Relaxed surfaces of ScNi4Zn (F-43m)

Miller indices refer to the conventional cell with roughly a = 6.7 Å. A slab's termination, or an adsorbate's site, needn't be the most stable one. Unless it was free, the lattice is the bulk crystal's, which may come from another functional.

A (331) slab (24 Ni, 6 Sc and 6 Zn atoms), relaxed in RPBE with the first 18 atoms held:
36
Lattice="4.833 0 0 2.4165 10.5333 0 0 0 24.118" pbc="T T F"
Sc 4.833 0.01 6.462
Ni 4.833 3.014 6.841
Ni 3.633 8.049 6.899
Ni 6.033 8.049 6.899
Zn 4.833 5.613 7.396
Ni 4.833 9.969 7.567
Sc 2.417 3.874 7.817
Ni 1.204 1.389 8.331
Ni 3.629 1.389 8.331
Ni 2.417 6.591 8.284
Zn 2.417 9.382 9.036
Ni 4.833 3.333 9.146
Sc 4.833 7.761 9.336
Ni 2.417 0.003 9.916
Ni 3.632 5.262 9.925
Ni 6.034 5.262 9.925
Zn 2.417 2.772 10.512
Ni 2.417 7.214 10.714
Sc 4.833 1.116 10.951
Ni 4.833 3.859 11.51
Ni 3.622 9.15 11.472
Ni 6.044 9.15 11.472
Zn 4.833 6.644 12.09
Ni 2.417 0.578 12.281
Sc 2.417 5.021 12.402
Ni 2.417 7.773 13.011
Ni 1.217 2.498 13.152
Ni 3.616 2.498 13.152
Zn 4.833 0.231 13.894
Ni 4.833 4.505 13.858
Sc 4.833 8.901 13.961
Ni 2.417 0.961 14.612
Ni 3.608 6.414 14.573
Ni 6.058 6.414 14.573
Zn 2.417 3.99 14.943
Ni 2.417 8.548 15.212

A (331) slab (24 Ni, 6 Sc and 6 Zn atoms), relaxed in RPBE with the first 18 atoms held:
36
Lattice="4.833 0 0 2.4165 10.5333 0 0 0 24.118" pbc="T T F"
Ni 2.417 8.54 6.4
Zn 2.417 3.931 6.64
Ni 2.417 0.974 7.016
Ni 3.608 6.396 7.025
Ni 6.058 6.396 7.025
Sc 4.833 8.887 7.645
Zn 4.833 0.205 7.771
Ni 4.833 4.49 7.758
Ni 1.214 2.491 8.494
Ni 3.619 2.491 8.494
Ni 2.417 7.752 8.595
Sc 2.417 4.989 9.146
Ni 2.417 0.561 9.336
Zn 4.833 6.653 9.538
Ni 4.833 3.884 10.134
Ni 3.618 9.142 10.125
Ni 6.048 9.142 10.125
Sc 4.833 1.109 10.714
Ni 2.417 7.209 10.94
Zn 2.417 2.764 11.05
Ni 2.417 0.038 11.709
Ni 1.206 5.246 11.693
Ni 3.627 5.246 11.693
Sc 4.833 7.748 12.258
Ni 4.833 3.304 12.438
Zn 2.417 9.375 12.581
Ni 1.202 1.384 13.3
Ni 3.631 1.384 13.3
Ni 2.417 6.572 13.342
Sc 2.417 3.859 13.783
Ni 4.833 9.96 14.045
Zn 4.833 5.609 14.22
Ni 3.633 8.043 14.71
Ni 6.033 8.043 14.71
Ni 4.833 3.024 14.758
Sc 2.417 10.531 15.157

A (331) slab with S added as an adsorbate (48 Ni, 1 S, 12 Sc and 12 Zn atoms), relaxed in RPBE with the first 36 atoms held:
73
Lattice="9.666 0 0 2.4165 10.5333 0 0 0 24.118" pbc="T T F"
Ni 2.417 8.54 6.4
Ni 7.25 8.54 6.4
Zn 2.417 3.931 6.64
Zn 7.25 3.931 6.64
Ni 2.417 0.974 7.016
Ni 7.25 0.974 7.016
Ni 3.608 6.396 7.025
Ni 6.058 6.396 7.025
Ni 8.441 6.396 7.025
Ni 10.891 6.396 7.025
Sc 4.833 8.887 7.645
Sc 9.666 8.887 7.645
Zn 4.833 0.205 7.771
Zn 9.666 0.205 7.771
Ni 4.833 4.49 7.758
Ni 9.666 4.49 7.758
Ni 1.214 2.491 8.494
Ni 3.619 2.491 8.494
Ni 6.047 2.491 8.494
Ni 8.452 2.491 8.494
Ni 2.417 7.752 8.595
Ni 7.25 7.752 8.595
Sc 2.417 4.989 9.146
Sc 7.25 4.989 9.146
Ni 2.417 0.561 9.336
Ni 7.25 0.561 9.336
Zn 4.833 6.653 9.538
Zn 9.666 6.653 9.538
Ni 4.833 3.884 10.134
Ni 9.666 3.884 10.134
Ni 3.618 9.142 10.125
Ni 6.048 9.142 10.125
Ni 8.451 9.142 10.125
Ni 10.881 9.142 10.125
Sc 4.833 1.109 10.714
Sc 9.666 1.109 10.714
Ni 2.42 7.207 10.936
Ni 7.247 7.212 10.936
Zn 2.416 2.764 11.043
Zn 7.249 2.764 11.052
Ni 2.417 0.036 11.689
Ni 7.249 0.042 11.726
Ni 1.204 5.246 11.693
Ni 3.628 5.243 11.687
Ni 6.039 5.252 11.684
Ni 8.46 5.253 11.691
Sc 4.833 7.754 12.285
Sc 9.667 7.753 12.254
Ni 4.849 3.314 12.447
Ni 9.651 3.311 12.442
Zn 2.416 9.383 12.606
Zn 7.251 9.383 12.607
Ni 1.196 1.396 13.271
Ni 3.636 1.397 13.268
Ni 6.032 1.382 13.324
Ni 8.466 1.383 13.327
Ni 2.434 6.582 13.333
Ni 7.233 6.582 13.334
Sc 2.416 3.867 13.769
Sc 7.25 3.869 13.778
Ni 4.833 9.983 13.98
Ni 9.667 9.971 14.064
Zn 4.831 5.606 14.205
Zn 9.667 5.609 14.205
Ni 8.475 8.042 14.689
Ni 10.858 8.041 14.689
Ni 4.823 3.009 14.767
Ni 9.675 3.024 14.76
Ni 3.597 7.994 14.794
Ni 6.069 7.994 14.795
Sc 2.526 10.488 15.228
Sc 7.139 10.488 15.227
S 4.834 9.417 16.167

A (331) slab with S added as an adsorbate (48 Ni, 1 S, 12 Sc and 12 Zn atoms), relaxed in RPBE with the first 36 atoms held:
73
Lattice="9.666 0 0 2.4165 10.5333 0 0 0 24.118" pbc="T T F"
Sc 4.833 0.01 6.462
Sc 9.666 0.01 6.462
Ni 4.833 3.014 6.841
Ni 9.666 3.014 6.841
Ni 3.633 8.049 6.899
Ni 6.033 8.049 6.899
Ni 8.466 8.049 6.899
Ni 10.866 8.049 6.899
Zn 4.833 5.613 7.396
Zn 9.666 5.613 7.396
Ni 4.833 9.969 7.567
Ni 9.666 9.969 7.567
Sc 2.417 3.874 7.817
Sc 7.25 3.874 7.817
Ni 1.204 1.389 8.331
Ni 3.629 1.389 8.331
Ni 6.037 1.389 8.331
Ni 8.462 1.389 8.331
Ni 2.417 6.591 8.284
Ni 7.25 6.591 8.284
Zn 2.417 9.382 9.036
Zn 7.25 9.382 9.036
Ni 4.833 3.333 9.146
Ni 9.666 3.333 9.146
Sc 4.833 7.761 9.336
Sc 9.666 7.761 9.336
Ni 2.417 0.003 9.916
Ni 7.25 0.003 9.916
Ni 3.632 5.262 9.925
Ni 6.034 5.262 9.925
Ni 8.465 5.262 9.925
Ni 10.867 5.262 9.925
Zn 2.417 2.772 10.512
Zn 7.25 2.772 10.512
Ni 2.417 7.214 10.714
Ni 7.25 7.214 10.714
Sc 4.837 1.116 10.93
Sc 9.667 1.116 10.944
Ni 4.823 3.865 11.505
Ni 9.663 3.857 11.505
Ni 3.619 9.148 11.47
Ni 6.048 9.145 11.479
Ni 10.874 9.142 11.473
Ni 8.453 9.158 11.508
Zn 4.831 6.632 12.084
Zn 9.665 6.652 12.093
Ni 2.426 0.56 12.288
Ni 7.284 0.575 12.288
Sc 2.411 5.019 12.401
Sc 7.253 5.017 12.406
Ni 2.42 7.775 13.014
Ni 7.235 7.76 13.023
Ni 1.227 2.494 13.117
Ni 3.629 2.48 13.147
Ni 6.073 2.51 13.089
Ni 8.464 2.484 13.171
Zn 4.763 0.215 13.752
Zn 9.658 0.195 13.827
Ni 9.676 4.486 13.848
Ni 4.832 4.481 13.855
Sc 4.824 8.867 13.964
Sc 9.676 8.881 14.021
Ni 8.438 6.372 14.549
Ni 2.36 0.982 14.612
Ni 3.609 6.386 14.56
Ni 6.047 6.409 14.583
Ni 10.893 6.401 14.566
Ni 7.183 0.997 14.653
Zn 2.424 3.962 14.937
Zn 7.248 3.956 14.938
Ni 2.466 8.52 15.226
Ni 7.315 8.498 15.275
S 8.47 10.202 15.964
